Crystal record: Lu2SSe2 (P-6m2)

Lu2SSe2 was derived from Y2SSe2 (P-6m2; itself a randomly generated crystal) by replacing Y by Lu.

How was it computed?
VASP relaxed the cell in PBE, with PBE PAW potentials (S, Se, Lu_3), a 450 eV cutoff, Gaussian smearing of 0.1 eV. That geometry also served for the hybrid HSE06@PBE (GPAW) and r2SCAN (GPAW). A copy was also relaxed with the machine-learned potential MACE-MPA-0.

Computing times, on virtual CPUs of a shared server
Method | k-points | One run
PBE (VASP) | 10×10×4 | not given
r2SCAN (GPAW) | 10×10×4 | 13 min on 4 CPUs
HSE06@PBE (GPAW) | 6×6×3 | 6.4 min on 4 CPUs
MACE-MPA-0 | n/a | under 1 s on 1 CPU
One run is the wall time to compute the 5-atom cell from scratch, at fixed geometry with those k-points, plus any analysis of its bands, orbitals and charges, which differs between methods.

The formation energy's elemental references include the S8 molecule.

Where are the atoms?
The crystal is hexagonal, P-6m2 (No. 187), with a = 4.280 Å, c = 8.909 Å. Its sites are S 1b (0, 0, 1/2); Se 2i (2/3, 1/3, 0.180); Lu 1f (2/3, 1/3, 1/2), 1c (1/3, 2/3, 0).

What does the calculation predict?
Property | Method and value
Band gap (eV) | PBE gives 1.04, HSE06@PBE gives 1.90, r2SCAN gives 1.28
Formation energy (eV/atom) | PBE gives −1.654, MACE-MPA-0 gives −1.673
Volume per atom (Å³) | PBE gives 28.27, MACE-MPA-0 gives 28.49
Bulk modulus (GPa) | MACE-MPA-0 gives 61
Harmonic-mean electron mass (m_e) | PBE gives 1.075
Harmonic-mean hole mass (m_e) | PBE gives 0.26

In PBE the gap is indirect; the valence edge is mainly Se p and S p; the conduction edge is mainly Lu d.

What is known of its stability?
At 0 K, MACE-MPA-0 finds a vibration that is very soft or unstable.